Relaxed crystal structures

Y2FeSi2 (C2/m), relaxed in r2SCAN:
{"group": "C2/m", "cell": {"a": 10.553, "b": 4.173, "c": 10.062, "beta": 118.56}, "sites": [["Y", "4i", 0.0016, 0, 0.3275], ["Y", "4i", 0.1886, 0, 0.1076], ["Fe", "4i", 0.2742, 0, 0.6321], ["Si", "4i", 0.3498, 0, 0.4358], ["Si", "4i", 0.4944, 0, 0.1207]]}
